Relaxed structures from a DFT study of a free-standing (001) film of 6 cation layers cut from polar orthorhombic (Pca21) HfO2; polar axis c, with 1 × (O replaced by N on the positive face and O replaced by F on the negative face) per 26 Å² cell

They can include metastable forms, forms that only their symmetry keeps from distorting, and reference structures, such as a clean host or a free molecule. Many lattices were held, and may come from another functional. Learned potentials proposed many of the starting structures, and made any amorphous part.

A film (1 F, 12 Hf, 1 N and 22 O atoms), relaxed in r2SCAN+rVV10:
36
Lattice="5.0147 0 0 0 5.2247 0 0 0 28.9" pbc="T T F"
O 2.2 0.988 6.997
O 4.833 3.623 7.265
Hf 3.397 2.284 7.918
Hf 1.029 4.969 8.127
O 4.703 1.113 8.842
O 2.494 3.773 8.979
O 2.245 1.226 9.549
O 0.15 4.031 9.96
Hf 3.703 0.114 10.53
Hf 1.412 2.699 10.787
N 2.769 3.954 11.738
O 0.089 1.045 11.837
O 2.637 1.334 11.973
O 0.464 3.455 12.608
Hf 1.506 5.157 13.049
Hf 3.753 2.599 13.115
O 2.376 1.391 14.401
O 2.828 4.018 14.359
O 4.74 2.035 14.947
O 0.451 4.704 14.976
Hf 3.74 0.318 15.647
Hf 1.427 2.938 15.603
O 2.36 1.535 16.919
O 2.773 4.131 16.881
O 4.681 0.826 17.514
O 0.427 3.437 17.471
Hf 1.38 5.205 18.121
Hf 3.775 2.572 18.19
O 2.741 4.02 19.331
O 2.324 1.391 19.418
O 0.341 4.657 20.026
O 4.693 2.078 20.141
Hf 3.573 0.251 20.649
Hf 1.518 3.009 20.653
O 2.594 4.235 21.811
F 2.414 1.606 21.903

A film (1 F, 12 Hf, 1 N and 22 O atoms), relaxed in r2SCAN+rVV10:
36
Lattice="5.0147 0 0 0 5.2247 0 0 0 28.6" pbc="T T F"
O 0.385 3.631 6.976
O 4.456 1.041 7.398
Hf 0.996 5.216 7.962
Hf 4.085 2.81 8.212
O 2.597 4.068 8.892
O 2.252 1.487 8.967
N 0.126 4.373 9.558
O 4.665 1.909 9.956
Hf 3.537 0.238 10.269
Hf 1.402 2.88 10.362
O 2.728 3.995 11.536
O 2.239 1.366 11.59
O 4.573 0.635 12.266
O 0.42 3.289 12.276
Hf 3.694 2.431 12.844
Hf 1.312 5.078 12.872
O 2.293 1.268 14.112
O 2.732 3.875 14.08
O 4.635 1.966 14.721
O 0.404 4.588 14.762
Hf 3.659 0.188 15.35
Hf 1.369 2.805 15.354
O 2.3 1.391 16.635
O 2.725 4 16.605
O 4.619 0.687 17.231
O 0.39 3.294 17.232
Hf 1.319 5.074 17.85
Hf 3.723 2.433 17.914
O 2.27 1.261 19.138
O 2.69 3.889 19.054
O 0.291 4.532 19.761
O 4.638 1.947 19.86
Hf 3.518 0.118 20.373
Hf 1.465 2.878 20.375
O 2.544 4.099 21.536
F 2.355 1.471 21.624

A film (1 F, 12 Hf, 1 N and 22 O atoms), relaxed in r2SCAN+rVV10:
36
Lattice="5.0147 0 0 0 5.2247 0 0 0 28.8" pbc="T T F"
O 2.458 4.096 6.995
O 4.877 1.587 7.337
Hf 1.203 0.13 7.937
Hf 3.58 2.857 8.166
N 2.254 1.471 9.048
O 4.752 4.44 9.071
O 2.202 4.153 9.47
O 4.495 2.045 10.086
Hf 3.496 0.255 10.423
Hf 1.291 2.73 10.549
O 2.219 1.334 11.752
O 2.724 3.962 11.813
O 4.627 0.647 12.33
O 0.367 3.314 12.395
Hf 3.67 2.42 12.988
Hf 1.324 5.033 13.055
O 2.312 1.231 14.276
O 2.731 3.828 14.299
O 4.662 1.916 14.857
O 0.394 4.541 14.926
Hf 3.664 0.158 15.529
Hf 1.367 2.765 15.538
O 2.308 1.361 16.812
O 2.728 3.975 16.801
O 4.633 0.666 17.399
O 0.389 3.267 17.407
Hf 1.324 5.043 18.032
Hf 3.724 2.405 18.095
O 2.692 3.858 19.241
O 2.274 1.23 19.318
O 0.292 4.5 19.94
O 4.642 1.915 20.039
Hf 3.52 0.087 20.556
Hf 1.467 2.848 20.558
O 2.544 4.07 21.72
F 2.361 1.442 21.805

A film (1 F, 12 Hf, 1 N and 22 O atoms), relaxed in r2SCAN+rVV10:
36
Lattice="5.0147 0 0 0 5.2247 0 0 0 28.8" pbc="T T F"
O 2.531 1.495 6.988
O 0.109 4.214 7.321
Hf 3.784 2.756 7.929
Hf 1.406 0.256 8.155
N 2.73 4.096 9.04
O 0.24 1.842 9.055
O 2.788 1.553 9.467
O 0.485 4.666 10.071
Hf 1.489 2.879 10.415
Hf 3.693 0.126 10.544
O 2.761 3.958 11.744
O 2.258 1.36 11.813
O 0.353 3.275 12.321
O 4.617 0.71 12.39
Hf 1.316 5.043 12.984
Hf 3.662 2.431 13.052
O 2.253 1.225 14.309
O 2.671 3.854 14.265
O 4.595 1.937 14.916
O 0.324 4.538 14.862
Hf 3.62 0.162 15.534
Hf 1.323 2.783 15.533
O 2.256 1.377 16.829
O 2.671 3.985 16.788
O 4.583 0.668 17.41
O 0.336 3.288 17.4
Hf 1.279 5.058 18.04
Hf 3.68 2.412 18.094
O 2.651 3.868 19.239
O 2.233 1.24 19.328
O 0.254 4.509 19.949
O 4.603 1.925 20.04
Hf 3.481 0.096 20.56
Hf 1.428 2.856 20.562
O 2.51 4.075 21.722
F 2.312 1.447 21.812

A film (1 F, 12 Hf, 1 N and 22 O atoms), relaxed in r2SCAN+rVV10:
36
Lattice="5.0147 0 0 0 5.2247 0 0 0 28.8" pbc="T T F"
O 2.425 1.391 7.002
O 5 4.115 7.382
Hf 3.678 2.647 7.967
Hf 1.238 0.237 8.197
O 2.657 4.061 9.043
N 0 1.672 9.194
O 2.561 1.483 9.455
O 0.438 4.512 10.101
Hf 3.719 0.198 10.508
Hf 1.325 2.743 10.488
O 2.779 3.909 11.688
O 2.281 1.307 11.824
O 4.645 0.701 12.332
O 0.386 3.215 12.408
Hf 3.642 2.414 13.044
Hf 1.34 5.001 12.966
O 2.251 1.204 14.297
O 2.677 3.839 14.252
O 4.584 1.917 14.912
O 0.328 4.529 14.859
Hf 3.619 0.144 15.531
Hf 1.311 2.765 15.518
O 2.244 1.359 16.816
O 2.662 3.964 16.774
O 4.569 0.647 17.407
O 0.326 3.268 17.385
Hf 1.27 5.038 18.025
Hf 3.668 2.396 18.082
O 2.639 3.851 19.226
O 2.221 1.223 19.315
O 0.242 4.492 19.934
O 4.59 1.908 20.03
Hf 3.47 0.08 20.546
Hf 1.416 2.839 20.549
O 2.498 4.059 21.708
F 2.299 1.43 21.798
